Relaxed structures: Cu3Sn with Au on 9 of 30 Cu sites and Bi on 3 of 10 Sn sites

The cell and atoms relaxed within their starting symmetry. The learned potential PET-MAD chose the sites of any additives.

The crystal (Au9Bi3Cu21Sn7), relaxed in r2SCAN:
{"group": "Pm", "cell": {"a": 5.555, "b": 4.349, "c": 27.13, "beta": 95.54}, "sites": [["Au", "1a", 0.0436, 0, 0.639], ["Au", "1a", 0.2594, 0, 0.0105], ["Au", "1a", 0.4918, 0, 0.4458], ["Au", "1a", 0.8725, 0, 0.2353], ["Au", "1b", 0.1501, 0.5, 0.7641], ["Au", "1b", 0.329, 0.5, 0.1705], ["Au", "1b", 0.5078, 0.5, 0.5725], ["Au", "1b", 0.7181, 0.5, 0.9534], ["Au", "1b", 0.9724, 0.5, 0.3786], ["Bi", "1a", 0.0363, 0, 0.1177], ["Bi", "1b", 0.5461, 0.5, 0.0663], ["Bi", "1b", 0.6236, 0.5, 0.2832], ["Cu", "1a", 0.175, 0, 0.827], ["Cu", "1a", 0.35, 0, 0.2318], ["Cu", "1a", 0.5365, 0, 0.6335], ["Cu", "1a", 0.5788, 0, 0.155], ["Cu", "1a", 0.6624, 0, 0.8267], ["Cu", "1a", 0.6885, 0, 0.3612], ["Cu", "1a", 0.7624, 0, 0.5521], ["Cu", "1a", 0.7743, 0, 0.0124], ["Cu", "1a", 0.8735, 0, 0.7476], ["Cu", "1a", 0.9654, 0, 0.9237], ["Cu", "1a", 0.9973, 0, 0.4391], ["Cu", "1b", 0.0086, 0.5, 0.5782], ["Cu", "1b", 0.019, 0.5, 0.0335], ["Cu", "1b", 0.1286, 0.5, 0.2545], ["Cu", "1b", 0.2124, 0.5, 0.9497], ["Cu", "1b", 0.2417, 0.5, 0.4661], ["Cu", "1b", 0.3157, 0.5, 0.6612], ["Cu", "1b", 0.4348, 0.5, 0.8508], ["Cu", "1b", 0.4686, 0.5, 0.3849], ["Cu", "1b", 0.6526, 0.5, 0.7714], ["Cu", "1b", 0.8219, 0.5, 0.1744], ["Sn", "1a", 0.1966, 0, 0.333], ["Sn", "1a", 0.2331, 0, 0.5352], ["Sn", "1a", 0.3936, 0, 0.7291], ["Sn", "1a", 0.4506, 0, 0.9144], ["Sn", "1b", 0.7705, 0.5, 0.4823], ["Sn", "1b", 0.8023, 0.5, 0.6756], ["Sn", "1b", 0.9347, 0.5, 0.8586]]}
